Relaxed surfaces of ScBiO4 (P4/m)

Miller indices refer to the conventional cell with roughly a = 10.8 Å, c = 3.3 Å. A slab's termination, or an adsorbate's site, needn't be the most stable one. Unless it was free, the lattice is the bulk crystal's, which may come from another functional.

A (001) slab (16 Bi, 64 O and 16 Sc atoms), relaxed in r2SCAN:
96
Lattice="10.8897 0 0 0 10.8897 0 0 0 28.0148" pbc="T T F"
O 1.911 3.136 7.394
O 9.087 5.785 7.387
O 8.589 1.856 7.518
O 5.658 2.211 7.547
Sc 9.145 3.742 7.722
Sc 3.755 2.252 7.836
O 1.448 6.226 8.623
Bi 7.1 1.752 8.915
Bi 8.962 6.925 9.024
O 7.213 7.88 9.02
Bi 4.44 9.635 9.001
O 3.662 0.688 9.109
O 6.611 10.62 9.116
O 7.784 3.824 9.152
O 10.442 3.844 9.229
Bi 1.619 3.977 9.218
O 0.38 6.935 9.241
O 3.689 3.429 9.407
O 2.734 8.984 10.368
O 9.412 8.503 10.453
O 8.47 1.674 10.637
Sc 7.331 9.304 10.591
O 1.592 2.404 10.71
O 5.797 1.953 10.796
Sc 9.056 3.736 10.808
O 9.009 5.834 10.817
Sc 1.811 7.142 10.754
Sc 3.755 1.883 10.865
O 5.274 9.189 10.89
O 1.801 5.091 11.034
O 7.4 7.963 12.24
O 3.162 7.21 12.338
O 0.523 7.287 12.322
Bi 9.362 7.353 12.287
Bi 3.706 9.228 12.312
O 7.306 10.543 12.321
O 3.65 0.398 12.359
Bi 7.183 1.684 12.354
O 7.736 3.685 12.418
O 10.379 3.674 12.44
Bi 1.527 3.548 12.48
O 3.543 3.052 12.551
O 9.196 5.95 13.908
O 9.367 8.719 13.918
Sc 7.166 9.221 13.917
O 5.805 1.745 14.044
O 8.531 1.71 14.046
Sc 9.026 3.858 14.033
Sc 1.863 7.032 13.982
O 5.085 9.144 13.971
O 2.358 9.179 13.968
Sc 3.724 1.668 14.098
O 1.523 2.17 14.097
O 1.694 4.939 14.107
Bi 9.363 7.342 15.535
O 7.347 7.838 15.464
O 0.511 7.216 15.575
O 3.154 7.205 15.596
O 3.584 0.347 15.693
Bi 7.184 1.661 15.703
Bi 1.527 3.537 15.728
O 10.366 3.602 15.693
O 7.727 3.68 15.677
Bi 3.707 9.206 15.661
O 7.239 10.492 15.655
O 3.49 2.926 15.774
O 9.089 5.799 16.981
O 5.616 1.701 17.124
Sc 7.135 9.006 17.15
O 1.881 5.056 17.197
Sc 1.834 7.154 17.207
O 5.093 8.937 17.219
Sc 9.079 3.748 17.261
O 9.298 8.486 17.305
Sc 3.559 1.585 17.424
O 2.42 9.216 17.378
O 8.156 1.905 17.647
O 1.478 2.387 17.562
O 7.201 7.461 18.607
O 10.51 3.954 18.773
Bi 9.271 6.913 18.797
O 0.448 7.046 18.786
O 4.279 0.27 18.899
O 3.105 7.066 18.863
O 7.228 10.202 18.905
Bi 6.45 1.255 19.014
O 3.677 3.01 18.995
Bi 1.928 3.964 18.99
Bi 3.789 9.138 19.1
O 9.441 4.664 19.392
Sc 7.134 8.638 20.179
Sc 1.745 7.147 20.293
O 5.232 8.679 20.467
O 2.301 9.033 20.497
O 1.802 5.105 20.628
O 8.978 7.754 20.62

A (210) slab (12 Bi, 48 O and 12 Sc atoms), relaxed in r2SCAN with the first 42 atoms held:
72
Lattice="3.2787 0 0 0 24.3501 0 0 0 31.6724" pbc="T T F"
O 1.639 6.19 12.06
O 1.639 23.009 12.081
O 0 8.72 12.163
O 0 17.005 12.154
O 1.639 14.849 12.32
O 0 1.238 12.381
Sc 0 5.034 12.738
O 1.639 3.789 13.163
Sc 0 23.687 13.238
O 1.639 10.821 13.64
Sc 0 15.273 13.565
Sc 0 9.576 14.064
O 0 13.372 14.421
O 1.639 24.112 14.482
O 0 5.89 14.639
O 0 21.955 14.648
O 1.639 8.42 14.742
O 1.639 15.951 14.722
Bi 1.639 12.201 15.201
Bi 1.639 6.67 15.81
O 0 10.987 15.796
O 0 18.233 15.876
Bi 1.639 22.55 15.862
Bi 1.639 17.019 16.471
O 1.639 20.8 16.93
O 0 7.265 17.024
O 1.639 13.269 16.951
O 0 23.33 17.033
O 1.639 5.109 17.19
O 0 15.848 17.251
Sc 0 19.644 17.608
O 1.639 18.399 18.033
Sc 0 13.947 18.108
Sc 0 5.533 18.435
O 1.639 1.081 18.51
Sc 0 24.187 18.934
O 0 3.632 19.292
O 1.639 14.371 19.352
O 0 12.215 19.518
O 0 20.5 19.509
O 1.639 6.211 19.592
O 1.639 23.03 19.612
O 1.639 0.537 7.515
Sc 0 0.677 8.541
O 1.639 20.574 8.831
Sc 0 19.375 9.528
O 0 23.153 9.507
O 0 7.686 9.699
O 0 15.699 9.738
O 1.639 1.424 9.82
O 1.639 18.21 9.873
Bi 1.639 22.04 10.296
Bi 1.639 16.339 10.881
O 0 3.676 11.025
Bi 1.639 7.906 10.997
O 0 20.817 10.99
Bi 1.639 2.416 11.582
Bi 1.639 2.454 20.09
O 0 1.194 20.647
O 0 8.403 20.682
Bi 1.639 21.314 20.676
Bi 1.639 12.881 20.792
Bi 1.639 7.18 21.376
O 1.639 11.01 21.8
O 1.639 3.446 21.852
O 0 13.521 21.935
O 0 21.534 21.973
Sc 0 9.845 22.144
O 0 6.067 22.166
O 1.639 8.646 22.841
Sc 0 4.193 23.131
O 1.639 4.333 24.157

A (320) slab (16 Bi, 64 O and 16 Sc atoms), relaxed in r2SCAN with the first 60 atoms held:
96
Lattice="3.2787 0 0 0 39.2633 0 0 0 30.998" pbc="T T F"
O 0 23.753 11.899
Bi 1.639 32.891 11.928
Sc 0 6.725 12.103
O 1.639 0.318 12.241
O 0 2.914 12.219
O 1.639 12.579 12.279
O 1.639 5.542 12.678
O 0 15.207 12.739
O 1.639 17.804 12.717
Sc 0 11.397 12.855
Bi 1.639 24.494 13.03
O 0 33.632 13.059
Sc 0 1.134 13.305
O 1.639 31.513 13.491
O 0 20.211 13.579
O 1.639 10.333 13.671
Bi 1.639 14.142 13.657
O 0 7.811 13.883
O 0 25.412 14.095
Bi 1.639 19.081 14.32
O 1.639 22.89 14.307
O 0 13.011 14.398
O 1.639 1.71 14.487
Sc 0 32.089 14.673
Bi 1.639 8.729 14.948
O 0 38.854 14.919
Sc 0 21.826 15.123
O 0 18.015 15.239
O 1.639 15.419 15.261
O 1.639 27.681 15.3
O 1.639 20.643 15.698
O 1.639 32.905 15.737
O 0 30.309 15.759
Sc 0 26.498 15.875
Bi 1.639 0.331 16.05
O 0 9.47 16.079
Sc 0 16.235 16.325
O 1.639 7.351 16.511
O 0 35.313 16.6
O 1.639 25.434 16.692
Bi 1.639 29.243 16.678
O 0 22.912 16.903
O 0 1.25 17.115
Bi 1.639 34.182 17.341
O 1.639 37.991 17.327
O 0 28.113 17.419
O 1.639 16.811 17.508
Sc 0 7.927 17.693
O 0 14.692 17.94
Bi 1.639 23.831 17.968
Sc 0 36.927 18.143
O 1.639 3.519 18.32
O 1.639 30.52 18.282
O 0 33.117 18.259
O 1.639 35.745 18.719
O 0 6.147 18.779
O 1.639 8.743 18.757
Sc 0 2.336 18.896
Bi 1.639 15.433 19.07
O 0 24.572 19.099
O 1.639 1.641 7.458
Sc 0 1.904 8.459
O 0 8.993 8.732
O 1.639 36.794 9.29
O 1.639 2.793 9.646
O 0 0.171 9.658
Bi 1.639 9.385 9.988
Sc 0 35.691 10.138
O 1.639 16.72 10.53
O 0 5.166 10.575
Bi 1.639 38.422 10.572
O 1.639 34.624 10.699
O 0 32.138 10.837
O 0 10.412 10.993
O 1.639 7.79 11.233
Bi 1.639 3.983 11.277
O 0 37.298 11.411
Sc 0 16.917 11.573
Sc 0 31.407 19.425
O 0 11.026 19.588
Bi 1.639 5.078 19.721
O 1.639 1.271 19.765
O 0 37.912 20.005
O 0 16.186 20.161
O 1.639 13.7 20.299
O 0 3.895 20.423
Bi 1.639 9.902 20.426
O 1.639 31.604 20.468
Sc 0 12.633 20.86
Bi 1.639 38.939 21.01
O 0 8.89 21.34
O 1.639 6.268 21.352
O 1.639 11.53 21.708
O 0 0.068 22.266
Sc 0 7.157 22.539
O 1.639 7.42 23.54
